Relaxed structures: C2/m As2Te3(001) on Pna21 CdP2(100)

3 cells of As2Te3(001) on 3 of CdP2(100), with [110] along [01-1]; the film is strained by −1.5% and −3.8% in the plane and +2.8% along its normal. The learned potential PET-MAD placed the film on the substrate, for up to three pairs of terminations. DFT then relaxed up to 6 Å on each side of the interface, with the rest of the substrate held and the rest of the film rigid, and the same atoms of each slab alone.

The strained slab of C2/m As2Te3(001) alone (36 As and 54 Te atoms), relaxed in r2SCAN+rVV10:
90
Lattice="5.1701 5.4024 0 -10.3401 5.4024 0 0 0 43.2" pbc="T T F"
As 0.903 2.861 7.034
As -2.543 4.661 7.032
As -5.99 6.463 7.034
Te 2.064 5.036 7.872
Te -1.384 6.837 7.872
Te -4.829 8.638 7.872
Te -1.301 2.828 8.541
Te -4.746 4.629 8.541
Te -8.194 6.43 8.542
As -0.032 5.205 9.855
As -3.478 7.006 9.857
As -6.925 8.807 9.856
Te 4.559 5.558 11.057
Te 1.112 7.358 11.056
Te -2.335 9.16 11.057
Te 1.2 3.349 11.6
Te -2.246 5.149 11.601
Te -5.693 6.95 11.601
As 2.354 5.532 12.789
As -1.093 7.333 12.789
As -4.539 9.134 12.789
Te -1.546 2.421 14.267
Te -4.992 4.222 14.267
Te -8.439 6.023 14.267
Te 0.228 5.629 14.782
Te -3.219 7.43 14.782
Te -6.666 9.231 14.782
As -0.337 0.56 15.81
As -3.783 2.361 15.81
As -7.23 4.161 15.81
As 1.277 3.557 17.119
As -2.17 5.358 17.119
As -5.617 7.159 17.119
Te 2.442 5.683 18.161
Te -1.005 7.484 18.161
Te -4.452 9.284 18.161
Te -0.96 3.485 18.66
Te -4.407 5.286 18.66
Te -7.854 7.087 18.66
As 3.747 3.976 20.143
As 0.301 5.777 20.143
As -3.146 7.577 20.143
Te -0.24 0.785 21.274
Te -3.687 2.586 21.274
Te -7.133 4.387 21.274
Te 1.559 4.016 21.93
Te -1.887 5.817 21.93
Te -5.334 7.618 21.93
As 2.735 6.229 23.056
As -0.712 8.029 23.056
As -4.158 9.83 23.056
Te -1.165 3.118 24.534
Te -4.611 4.919 24.534
Te -8.058 6.72 24.534
Te 4.055 4.525 25.049
Te 0.609 6.326 25.049
Te -2.838 8.127 25.049
As 0.044 1.256 26.078
As -3.402 3.057 26.078
As -6.849 4.858 26.078
As 1.658 4.254 27.385
As -1.789 6.055 27.385
As -5.236 7.856 27.385
Te 2.822 6.379 28.428
Te -0.624 8.18 28.428
Te -4.071 9.981 28.428
Te -0.579 4.182 28.927
Te -4.026 5.983 28.927
Te -7.473 7.784 28.927
As 4.128 4.672 30.41
As 0.682 6.473 30.41
As -2.765 8.274 30.41
Te 0.139 1.473 31.548
Te -3.308 3.273 31.548
Te -6.754 5.074 31.548
Te 1.941 4.689 32.204
Te -1.505 6.49 32.204
Te -4.952 8.291 32.204
As -2.061 1.475 33.344
As -5.507 3.276 33.344
As -8.954 5.077 33.344
Te -0.787 3.87 34.736
Te -4.233 5.671 34.736
Te -7.68 7.472 34.736
Te 4.467 5.255 35.349
Te 1.02 7.056 35.349
Te -2.427 8.857 35.349
As 0.438 2.021 36.223
As -3.009 3.822 36.223
As -6.455 5.623 36.223
